Relaxed surfaces of Bi3SbS6 (P21/m)

Miller indices refer to the conventional cell with roughly a = 11.9 Å, b = 4.0 Å, c = 12.1 Å, beta = 107.4°. A slab's termination, or an adsorbate's site, needn't be the most stable one. Unless it was free, the lattice is the bulk crystal's, which may come from another functional.

A (10-2) slab (12 Bi, 24 S and 4 Sb atoms), relaxed in r2SCAN+rVV10 with the first 18 atoms held:
40
Lattice="3.9631 0 0 0 22.8063 0 0 0 24.2439" pbc="T T F"
Bi 2.972 1.194 10.009
S 2.972 20.735 10.121
S 0.991 9.635 10.411
S 2.972 12.788 10.606
S 2.972 16.783 10.642
Bi 0.991 18.842 10.557
S 2.972 5.84 10.851
Sb 0.991 14.471 10.878
S 0.991 2.457 11.271
S 2.972 22.76 12.973
Sb 2.972 10.746 13.366
S 0.991 19.377 13.393
S 0.991 8.434 13.602
S 0.991 12.429 13.638
Bi 2.972 6.374 13.687
S 2.972 15.582 13.833
S 0.991 4.482 14.123
Bi 0.991 1.216 14.235
S 2.972 10.153 7.158
S 0.991 6.724 7.604
Sb 2.972 20.938 7.668
S 0.991 18.59 7.831
S 0.991 22.585 7.783
S 2.972 2.977 8.103
Bi 2.972 16.578 8.051
S 0.991 14.687 8.376
Bi 0.991 11.286 8.508
Bi 2.972 7.968 9.025
Bi 0.991 4.565 9.267
Bi 2.972 20.652 14.977
Bi 0.991 17.249 15.219
Bi 2.972 13.931 15.736
S 2.972 10.53 15.868
S 0.991 22.24 16.141
Bi 0.991 8.639 16.193
S 2.972 6.626 16.413
S 2.972 2.632 16.461
Sb 0.991 4.279 16.576
S 2.972 18.493 16.64
S 0.991 15.064 17.086

A (10-1) slab (12 Bi, 24 S and 4 Sb atoms), relaxed in r2SCAN+rVV10:
40
Lattice="3.9631 0 0 0 13.8546 0 0 0 32.7182" pbc="T T F"
S 2.972 3.459 7.202
Bi 0.991 5.422 7.819
S 0.991 0.388 8.409
S 2.972 7.121 8.579
Sb 2.972 12.64 9.026
Bi 2.972 2.542 9.553
S 0.991 10.616 9.973
S 0.991 4.286 10.185
Bi 2.972 8.691 10.815
S 2.972 13.488 11.325
S 0.991 7.223 12.07
Bi 0.991 11.841 12.429
S 2.972 2.746 12.851
S 2.972 10.045 13.307
Bi 0.991 4.376 13.584
Sb 0.991 8.114 14.415
S 0.991 13.53 14.741
S 2.972 6.463 14.901
Bi 2.972 1.555 15.48
S 0.991 3.468 16.027
S 2.972 10.441 16.691
Bi 0.991 12.354 17.238
S 0.991 7.446 17.817
S 2.972 0.379 17.977
Sb 2.972 5.795 18.304
Bi 2.972 9.533 19.134
S 0.991 3.864 19.412
S 0.991 11.163 19.867
Bi 2.972 2.068 20.289
S 2.972 6.686 20.648
S 0.991 0.421 21.393
Bi 0.991 5.218 21.904
S 2.972 9.623 22.533
S 2.972 3.293 22.745
Bi 0.991 11.367 23.165
Sb 0.991 1.269 23.692
S 0.991 6.788 24.139
S 2.972 13.521 24.31
Bi 2.972 8.487 24.899
S 0.991 10.45 25.516

A (001) slab (6 Bi, 12 S and 2 Sb atoms), relaxed in r2SCAN+rVV10 with the first 7 atoms held:
20
Lattice="3.9631 0 0 0 11.7037 0 0 0 24.9451" pbc="T T F"
S 2.972 10.803 10.707
Bi 2.972 6.2 11.169
S 0.991 8.062 11.718
S 0.991 1.752 12.424
Bi 0.991 10.963 13.223
S 2.972 5.274 13.903
Bi 2.972 2.516 14.275
S 2.972 3.486 7.259
Bi 0.991 5.241 7.856
S 0.991 0.698 8.091
S 2.972 7.326 8.727
Sb 2.972 1.788 9.236
Sb 0.991 9.403 9.64
S 0.991 4.375 10.238
S 2.972 11.43 14.955
S 0.991 8.389 15.132
Bi 0.991 5.439 15.867
S 0.991 2.847 16.233
Bi 2.972 8.75 16.792
S 2.972 6.382 17.693

A (10-3) slab (18 Bi, 36 S and 6 Sb atoms), relaxed in r2SCAN+rVV10 with the first 23 atoms held:
60
Lattice="3.9631 0 0 0 33.5001 0 0 0 27.4298" pbc="T T F"
S 2.972 32.324 11.523
Sb 0.991 13.486 11.948
S 2.972 15.804 12.111
S 2.972 19.786 12.276
Bi 0.991 17.847 12.381
Bi 0.991 26.443 12.629
Bi 2.972 23.023 12.725
Bi 0.991 33.351 12.983
Bi 2.972 29.931 13.079
Bi 2.972 5.027 13.328
S 0.991 3.088 13.432
S 0.991 7.071 13.597
Sb 2.972 9.389 13.76
S 0.991 24.051 14.185
S 0.991 11.001 14.317
S 2.972 27.455 14.351
S 0.991 31.27 14.569
S 2.972 14.074 15.049
S 2.972 0.842 15.301
S 0.991 17.888 15.267
S 2.972 21.292 15.433
Sb 0.991 2.454 15.858
S 2.972 4.772 16.021
S 2.972 2.652 7.314
S 0.991 6.434 7.407
S 2.972 9.925 7.666
Bi 0.991 4.117 8.703
Bi 2.972 0.681 8.954
Bi 2.972 7.444 9.049
Bi 0.991 10.748 9.237
S 0.991 14.081 9.518
Bi 2.972 16.035 9.52
S 0.991 18.021 9.633
Sb 2.972 20.403 9.888
S 0.991 21.998 10.258
S 0.991 1.629 10.355
S 2.972 5.012 10.485
S 0.991 8.683 10.742
S 2.972 25.089 11.165
S 0.991 28.92 11.43
S 2.972 11.875 11.459
Bi 0.991 6.812 16.179
S 2.972 8.729 16.184
Bi 2.972 12.13 16.65
Bi 0.991 15.491 16.703
Bi 0.991 22.289 16.904
Bi 2.972 18.887 17.045
S 0.991 25.733 17.181
Bi 2.972 27.684 17.169
S 0.991 29.738 17.527
Sb 2.972 32.319 17.684
S 0.991 0.342 18.242
S 0.991 13.009 18.171
S 2.972 16.46 18.311
S 0.991 20.208 18.477
S 2.972 23.507 19.176
Sb 0.991 25.149 19.563
S 2.972 27.454 19.884
Bi 0.991 29.585 20.062
S 2.972 31.506 20.081
